Relaxed structures from a DFT study of Be on Ga's site at the As core of the 30° Shockley partial in GaAs (F-43m)

They can include metastable forms and reference structures, such as a clean host or a free molecule. Learned potentials proposed many of the starting structures, and made any amorphous part.

The defect in the dipole's cell (As288BeGa287, charge -1), relaxed in r2SCAN:
576
Lattice="21.4436 -19.6645 0.9696 20.3312 19.6645 -0.8532 0 0 16.0337" pbc="T T T"
As 12.495 9.408 -0.361
Ga 28.725 10.239 -0.287
As 17.194 6.131 -0.185
As 24.151 6.123 -0.152
Ga 19.514 6.941 -0.152
Ga 26.457 6.942 -0.206
As 19.491 9.395 -0.164
As 26.43 9.391 -0.21
Ga 14.83 10.216 -0.234
Ga 21.809 10.21 -0.159
As 14.858 12.677 -0.206
Ga 24.125 13.482 -0.154
Ga 17.252 3.678 -0.12
Ga 24.215 3.671 -0.099
As 21.813 12.663 -0.123
Ga 17.191 13.488 -0.132
As 24.167 15.934 -0.083
Ga 15.191 0.404 0.049
Ga 22.019 0.398 0.044
As 17.257 15.944 -0.047
Ga 19.591 16.776 -0.021
As 12.954 -0.471 0.128
Ga 26.858 -2.857 0.236
As 10.664 -3.85 0.344
Ga 12.918 -2.941 0.279
As 31.643 -3.584 0.394
Ga 10.727 -6.244 0.464
Ga 31.623 -6.066 0.494
As 8.398 -6.999 0.59
Ga 6.148 -2.922 0.669
As 6.15 -0.439 0.844
Ga 34.002 -2.806 0.86
Ga 3.92 0.435 0.959
As 41.229 -0.425 1.097
Ga 38.94 0.411 1.159
As 4.228 2.88 1.202
As 34.163 -0.364 1.278
Ga 6.593 3.676 1.264
As 6.64 6.138 1.368
Ga 34.489 3.75 1.505
As 34.526 6.192 1.535
Ga 8.984 6.928 1.555
Ga 11.329 10.255 1.616
As 9.579 -0.642 1.729
As 11.425 2.803 1.679
As 32.19 2.996 1.674
As 13.688 6.129 1.72
Ga 29.909 7.002 1.671
As 29.891 9.439 1.692
Ga 13.736 3.67 1.795
Ga 27.678 3.681 1.849
As 27.622 6.136 1.79
Ga 16.015 6.945 1.804
As 16.002 9.402 1.784
As 22.963 9.389 1.842
Ga 18.328 10.214 1.837
Ga 25.274 10.206 1.803
As 25.269 12.655 1.833
As 18.427 2.854 1.908
As 25.38 2.856 1.909
Ga 20.74 3.669 1.919
As 20.678 6.122 1.861
Ga 22.991 6.937 1.852
As 18.344 12.67 1.874
Ga 20.666 13.488 1.891
Ga 23.047 16.77 1.948
As 23.215 -0.42 2.047
As 30.042 -0.407 1.954
Ga 25.515 0.403 2.008
As 20.724 15.944 1.974
As 16.266 -0.418 2.109
Ga 11.751 0.38 2.058
Ga 18.563 0.404 2.067
As 18.733 -16.789 2.208
Ga 21.046 -15.96 2.175
As 21.037 -3.686 2.189
Ga 16.384 -2.872 2.21
Ga 23.349 -2.871 2.191
As 21.108 -13.503 2.251
Ga 16.498 -12.667 2.311
Ga 23.429 -12.686 2.261
As 16.5 -10.218 2.334
As 23.45 -10.228 2.289
Ga 18.809 -9.405 2.291
Ga 25.775 -9.415 2.332
As 18.785 -6.953 2.273
As 25.766 -6.957 2.306
Ga 21.096 -6.139 2.257
As 14.091 -3.704 2.292
As 28.05 -3.677 2.284
Ga 30.372 -2.82 2.32
Ga 14.148 -6.154 2.352
Ga 28.092 -6.134 2.377
Ga 9.574 -3.032 2.362
Ga 32.17 0.656 2.376
As 30.45 -10.258 2.483
Ga 11.872 -9.424 2.461
As 11.852 -6.983 2.484
As 32.794 -6.932 2.535
Ga 7.243 -6.195 2.607
As 7.258 -3.754 2.66
Ga 7.508 0.396 2.725
Ga 35.137 -6.149 2.756
As 35.193 -3.691 2.842
Ga 37.551 -2.89 2.936
As 2.843 -0.427 2.97
Ga 0.56 0.416 3.033
As 37.792 -0.435 3.145
Ga 35.51 0.368 3.243
As 7.799 2.815 3.259
As 35.617 2.858 3.459
Ga 10.169 3.58 3.604
As 10.164 6.069 3.593
Ga 33.378 6.997 3.559
As 12.495 9.406 3.648
Ga 31.084 3.849 3.689
As 31.05 6.263 3.679
Ga 12.492 6.93 3.698
Ga 28.739 10.228 3.718
As 14.922 2.851 3.843
As 28.84 2.862 3.841
As 17.188 6.124 3.825
Ga 26.465 6.95 3.8
As 19.491 9.393 3.844
As 26.433 9.4 3.797
Ga 14.827 10.221 3.776
As 14.849 12.684 3.805
As 21.914 2.852 3.933
Ga 17.247 3.668 3.893
Ga 24.217 3.671 3.908
As 24.159 6.124 3.854
Ga 19.51 6.938 3.858
Ga 21.81 10.211 3.85
As 21.821 12.667 3.884
Ga 17.183 13.489 3.881
Ga 24.138 13.486 3.855
As 24.191 15.945 3.929
Ga 22.054 0.401 4.041
Ga 28.911 0.382 3.978
As 17.241 15.945 3.973
Ga 19.573 16.773 3.992
As 19.759 -0.419 4.062
As 26.625 -0.421 4.056
Ga 15.044 0.403 4.084
As 22.189 -16.785 4.172
Ga 17.58 -15.963 4.23
Ga 24.52 -15.957 4.182
As 17.564 -3.69 4.212
As 24.527 -3.692 4.22
Ga 19.866 -2.871 4.182
As 12.721 -0.44 4.19
As 17.639 -13.504 4.298
As 24.587 -13.5 4.268
Ga 19.95 -12.684 4.263
Ga 26.92 -12.689 4.33
As 19.964 -10.227 4.292
Ga 22.281 -9.411 4.289
As 15.323 -6.963 4.34
As 22.263 -6.956 4.271
Ga 17.624 -6.141 4.279
Ga 24.583 -6.145 4.294
Ga 12.93 -2.891 4.296
Ga 26.845 -2.865 4.253
As 13.045 -10.233 4.434
As 26.951 -10.225 4.35
Ga 15.346 -9.409 4.351
As 29.298 -6.932 4.408
As 31.66 -3.582 4.399
Ga 29.285 -9.407 4.459
Ga 10.673 -6.138 4.486
Ga 31.629 -6.065 4.5
As 10.629 -3.664 4.487
As 8.385 -6.992 4.602
Ga 6.183 -2.907 4.712
As 6.427 -0.441 4.809
Ga 34.043 -2.844 4.853
Ga 4.102 0.41 4.934
Ga 32.256 0.651 4.86
As 41.159 -0.425 5.126
Ga 38.872 0.414 5.201
As 4.253 2.869 5.201
As 34.381 -0.43 5.274
Ga 6.603 3.67 5.258
As 6.649 6.135 5.365
Ga 34.511 3.757 5.484
As 34.533 6.198 5.543
As 32.228 2.976 5.637
Ga 8.989 6.928 5.557
Ga 11.328 10.257 5.624
As 11.383 2.781 5.713
As 13.676 6.112 5.733
Ga 29.903 7.009 5.71
As 29.889 9.444 5.715
Ga 13.719 3.646 5.814
Ga 27.669 3.685 5.828
As 27.617 6.14 5.799
Ga 16.007 6.935 5.813
As 15.998 9.395 5.79
Ga 18.326 10.208 5.845
Ga 25.273 10.198 5.814
As 30.242 -0.35 5.947
As 18.434 2.855 5.915
As 25.373 2.855 5.919
Ga 20.745 3.669 5.926
As 20.681 6.122 5.868
Ga 22.993 6.935 5.858
As 22.962 9.387 5.851
As 25.261 12.647 5.85
As 18.346 12.664 5.879
Ga 20.668 13.486 5.897
Ga 18.584 0.405 6.04
Ga 25.478 0.402 6.046
As 20.725 15.942 5.974
Ga 23.044 16.778 5.951
As 16.294 -0.423 6.059
As 23.188 -0.423 6.074
As 18.719 -16.787 6.22
Ga 21.036 -15.958 6.186
As 21.031 -3.687 6.204
Ga 16.401 -2.876 6.21
Ga 23.343 -2.874 6.203
As 21.103 -13.501 6.26
Ga 16.503 -12.664 6.318
Ga 23.424 -12.679 6.27
As 16.501 -10.215 6.348
As 23.451 -10.222 6.297
Ga 18.809 -9.404 6.302
Ga 25.778 -9.408 6.342
As 18.783 -6.952 6.288
As 25.775 -6.948 6.314
Ga 14.157 -6.161 6.347
Ga 21.094 -6.14 6.269
As 14.111 -3.709 6.285
As 28.073 -3.658 6.288
Ga 30.4 -2.783 6.318
Ga 11.623 0.376 6.271
Ga 11.876 -9.439 6.442
As 11.862 -7 6.44
Ga 28.103 -6.12 6.384
As 30.451 -10.259 6.489
As 32.791 -6.931 6.546
Ga 7.235 -6.214 6.635
Ga 9.529 -3.016 6.627
As 7.228 -3.775 6.714
Ga 35.132 -6.146 6.776
As 35.179 -3.687 6.878
As 2.879 -0.419 6.912
Ga 7.355 0.426 6.944
Ga 37.533 -2.878 6.958
Ga 0.59 0.418 6.99
As 37.71 -0.418 7.201
As 9.518 -0.623 7.262
Ga 35.414 0.445 7.333
As 7.76 2.849 7.288
As 35.601 2.903 7.479
Ga 10.15 3.599 7.632
As 10.155 6.081 7.605
Ga 33.371 7.002 7.569
Ga 31.085 3.732 7.675
As 31.069 6.184 7.678
Ga 12.488 6.933 7.708
As 12.494 9.408 7.656
Ga 28.726 10.229 7.733
As 28.813 2.886 7.839
As 17.194 6.132 7.833
Ga 26.458 6.939 7.812
As 26.428 9.389 7.809
Ga 14.83 10.216 7.783
As 14.858 12.677 7.811
Ga 28.998 0.442 7.912
As 14.944 2.849 7.852
As 21.91 2.85 7.945
Ga 17.256 3.679 7.898
Ga 24.215 3.67 7.919
As 24.151 6.122 7.865
Ga 19.515 6.941 7.865
As 19.49 9.395 7.853
Ga 21.808 10.208 7.86
As 21.81 12.662 7.895
Ga 17.192 13.488 7.885
Ga 24.123 13.477 7.87
As 24.147 15.931 7.943
As 26.697 -0.409 8.032
As 17.259 15.944 7.971
Ga 19.594 16.776 8
As 19.717 -0.417 8.081
Ga 15.207 0.408 8.071
Ga 22.019 0.398 8.061
As 22.196 -16.785 8.171
Ga 17.581 -15.958 8.246
Ga 24.527 -15.959 8.181
As 17.55 -3.685 8.232
As 24.537 -3.684 8.225
Ga 19.855 -2.869 8.196
As 12.964 -0.461 8.162
As 17.639 -13.501 8.309
As 24.59 -13.502 8.268
Ga 19.95 -12.682 8.274
Ga 26.925 -12.698 8.333
As 19.968 -10.226 8.301
Ga 22.284 -9.409 8.299
As 22.269 -6.954 8.278
Ga 17.612 -6.139 8.291
Ga 24.59 -6.139 8.301
Ga 12.981 -2.925 8.311
Ga 26.857 -2.857 8.252
As 26.952 -10.232 8.357
Ga 15.334 -9.408 8.361
As 15.307 -6.957 8.356
As 29.294 -6.935 8.417
As 31.643 -3.584 8.411
As 13.024 -10.213 8.451
Ga 29.284 -9.41 8.466
Ga 10.734 -6.3 8.495
Ga 31.623 -6.066 8.511
As 10.751 -3.892 8.512
As 8.395 -7.004 8.617
Ga 6.115 -2.906 8.744
Ga 34.002 -2.806 8.877
As 6.147 -0.43 8.876
Ga 3.91 0.437 8.983
As 41.23 -0.424 9.115
Ga 38.94 0.411 9.176
As 4.224 2.882 9.221
As 34.164 -0.364 9.294
Ga 6.587 3.681 9.286
As 6.639 6.141 9.386
Ga 34.489 3.75 9.521
As 34.526 6.191 9.552
Ga 8.983 6.928 9.574
Ga 11.328 10.255 9.634
As 11.424 2.805 9.701
As 32.19 2.996 9.691
As 13.688 6.129 9.737
Ga 29.909 7.003 9.69
As 29.892 9.441 9.715
As 9.584 -0.64 9.791
Ga 13.738 3.67 9.815
As 27.623 6.137 9.808
Ga 16.015 6.945 9.822
As 16.002 9.402 9.801
Ga 25.275 10.206 9.823
As 18.429 2.855 9.927
As 25.381 2.856 9.927
Ga 20.741 3.67 9.936
Ga 27.678 3.682 9.867
As 20.679 6.123 9.878
Ga 22.992 6.938 9.87
As 22.964 9.39 9.86
Ga 18.328 10.214 9.855
As 18.345 12.67 9.892
As 25.27 12.655 9.855
Ga 20.667 13.488 9.912
As 30.042 -0.407 9.97
Ga 25.516 0.404 10.025
As 20.725 15.943 9.997
Ga 23.049 16.771 9.985
As 16.269 -0.418 10.133
As 23.215 -0.42 10.064
Ga 11.761 0.388 10.101
Ga 18.566 0.405 10.086
As 18.733 -16.789 10.225
Ga 21.046 -15.96 10.192
As 21.038 -3.686 10.207
Ga 16.389 -2.872 10.239
Ga 23.35 -2.871 10.208
As 21.108 -13.504 10.267
Ga 16.498 -12.667 10.328
Ga 23.429 -12.686 10.278
As 23.45 -10.228 10.306
Ga 18.809 -9.405 10.307
Ga 25.775 -9.415 10.35
As 18.786 -6.953 10.291
As 25.766 -6.957 10.323
Ga 21.097 -6.139 10.274
As 14.096 -3.701 10.341
As 28.05 -3.677 10.3
Ga 30.372 -2.82 10.337
As 16.501 -10.218 10.352
Ga 14.145 -6.153 10.372
Ga 28.092 -6.134 10.394
Ga 32.17 0.656 10.392
As 30.449 -10.258 10.5
Ga 11.873 -9.422 10.49
As 11.85 -6.98 10.532
Ga 9.586 -3.028 10.489
As 32.794 -6.933 10.551
Ga 7.244 -6.194 10.642
As 7.261 -3.753 10.695
Ga 35.137 -6.149 10.773
Ga 7.5 0.401 10.77
As 35.193 -3.691 10.859
Ga 37.551 -2.89 10.954
As 2.841 -0.427 10.994
Ga 0.558 0.417 11.052
As 37.792 -0.436 11.162
Ga 35.509 0.368 11.259
As 7.799 2.821 11.277
As 35.617 2.857 11.476
Ga 10.172 3.58 11.633
As 10.163 6.069 11.611
Ga 33.378 6.996 11.577
Ga 31.084 3.85 11.706
As 31.05 6.264 11.697
Ga 12.491 6.929 11.716
As 12.495 9.406 11.666
Ga 28.74 10.243 11.739
As 17.188 6.124 11.842
Ga 26.466 6.955 11.818
As 26.437 9.405 11.816
Ga 14.827 10.22 11.793
As 14.849 12.684 11.822
As 14.921 2.849 11.862
As 28.841 2.863 11.858
Ga 17.245 3.668 11.911
Ga 24.217 3.673 11.925
As 24.16 6.127 11.871
Ga 19.51 6.939 11.875
As 19.492 9.394 11.861
Ga 21.811 10.213 11.869
As 21.825 12.669 11.903
Ga 17.183 13.489 11.899
Ga 24.141 13.492 11.881
Ga 28.911 0.382 11.995
As 21.915 2.854 11.95
As 17.239 15.944 11.991
As 24.213 15.948 11.955
Ga 19.571 16.773 12.012
As 19.762 -0.419 12.08
As 26.625 -0.421 12.073
Ga 15.037 0.401 12.107
Ga 22.055 0.402 12.059
As 22.189 -16.785 12.19
Ga 17.58 -15.963 12.247
Ga 24.52 -15.956 12.203
As 17.569 -3.69 12.236
As 24.528 -3.692 12.236
Ga 19.869 -2.871 12.202
As 12.721 -0.444 12.223
As 17.64 -13.504 12.315
As 24.586 -13.5 12.286
Ga 19.95 -12.684 12.28
As 19.965 -10.227 12.308
Ga 22.281 -9.411 12.306
As 22.263 -6.956 12.287
Ga 17.623 -6.142 12.296
Ga 24.584 -6.145 12.311
Ga 12.872 -2.905 12.33
Ga 26.846 -2.865 12.269
Ga 26.92 -12.689 12.351
As 26.951 -10.226 12.368
Ga 15.346 -9.407 12.368
As 15.322 -6.961 12.359
As 29.298 -6.932 12.425
As 31.66 -3.582 12.416
As 13.047 -10.236 12.456
Ga 29.285 -9.406 12.477
Ga 10.664 -6.07 12.521
Ga 31.629 -6.065 12.517
As 8.391 -6.98 12.632
As 10.566 -3.603 12.65
Ga 6.222 -2.92 12.785
As 6.423 -0.444 12.84
Ga 34.042 -2.844 12.87
Ga 32.256 0.651 12.876
Ga 4.106 0.41 12.956
As 41.157 -0.426 13.144
Ga 38.87 0.414 13.218
As 4.255 2.87 13.22
As 34.38 -0.43 13.29
Ga 6.608 3.665 13.284
As 6.651 6.132 13.384
Ga 34.511 3.755 13.501
As 34.534 6.195 13.56
Ga 8.989 6.929 13.575
Ga 11.328 10.257 13.641
As 11.377 2.762 13.731
As 32.228 2.976 13.654
As 13.673 6.106 13.75
Ga 29.903 7.013 13.727
As 29.89 9.447 13.732
Ga 13.708 3.637 13.831
Ga 27.669 3.686 13.845
As 27.617 6.141 13.816
Ga 16.004 6.932 13.829
As 15.997 9.393 13.807
Ga 25.279 10.214 13.832
As 18.435 2.856 13.932
As 25.373 2.856 13.936
Ga 20.745 3.671 13.943
As 20.683 6.125 13.885
Ga 22.995 6.94 13.874
As 22.968 9.393 13.867
Ga 18.325 10.207 13.862
As 18.346 12.664 13.895
As 25.28 12.663 13.868
Ga 20.668 13.486 13.914
As 30.242 -0.35 13.964
As 20.727 15.942 13.991
Ga 23.049 16.774 13.967
As 16.295 -0.424 14.076
As 23.189 -0.423 14.091
Ga 18.583 0.405 14.057
Ga 25.479 0.403 14.063
As 18.718 -16.787 14.237
Ga 21.036 -15.957 14.204
As 21.034 -3.687 14.221
Ga 16.39 -2.877 14.227
Ga 23.345 -2.873 14.22
As 21.103 -13.501 14.278
Ga 16.504 -12.664 14.335
Ga 23.424 -12.678 14.288
As 23.451 -10.222 14.314
Ga 18.81 -9.404 14.319
As 18.783 -6.952 14.305
As 25.775 -6.948 14.331
Ga 21.094 -6.14 14.286
As 14.102 -3.706 14.303
As 28.074 -3.658 14.305
Ga 30.4 -2.783 14.335
Ga 11.557 0.339 14.292
As 16.502 -10.216 14.364
Ga 25.777 -9.408 14.36
Ga 14.148 -6.154 14.363
Ga 28.103 -6.12 14.401
As 30.451 -10.258 14.506
Ga 11.874 -9.427 14.458
As 11.855 -6.992 14.455
As 32.791 -6.931 14.562
Ga 7.244 -6.147 14.655
As 7.39 -3.722 14.735
Be 9.52 -3.004 14.67
Ga 35.132 -6.146 14.793
As 35.178 -3.687 14.895
As 2.876 -0.42 14.928
Ga 37.531 -2.878 14.975
Ga 0.59 0.418 15.007
Ga 7.41 0.403 14.962
As 9.506 -0.773 15.23
As 37.709 -0.418 15.218
As 7.771 2.836 15.307
Ga 35.414 0.445 15.35
As 35.601 2.903 15.497
Ga 10.149 3.6 15.644
As 10.157 6.082 15.621
Ga 33.371 7.001 15.583
Ga 31.085 3.731 15.691
As 31.069 6.183 15.694
Ga 12.488 6.933 15.723
Ga 28.998 0.442 15.929
As 14.941 2.847 15.866
As 28.813 2.886 15.856
As 26.697 -0.409 16.049
As 21.91 2.851 15.961
As 19.718 -0.417 16.097
As 22.197 -16.785 16.188
Ga 24.528 -15.959 16.199
As 17.551 -3.686 16.243
As 24.538 -3.684 16.242
Ga 19.855 -2.869 16.211
Ga 17.581 -15.958 16.263
As 17.639 -13.501 16.326
As 24.59 -13.502 16.285
Ga 19.95 -12.682 16.292
As 19.968 -10.226 16.318
Ga 22.284 -9.409 16.316
As 22.27 -6.954 16.295
Ga 17.611 -6.139 16.307
Ga 24.59 -6.139 16.318
Ga 26.926 -12.699 16.351
As 26.952 -10.232 16.374
Ga 15.334 -9.407 16.377
As 15.306 -6.957 16.368
As 29.294 -6.935 16.434
As 13.025 -10.215 16.461
Ga 29.285 -9.41 16.483
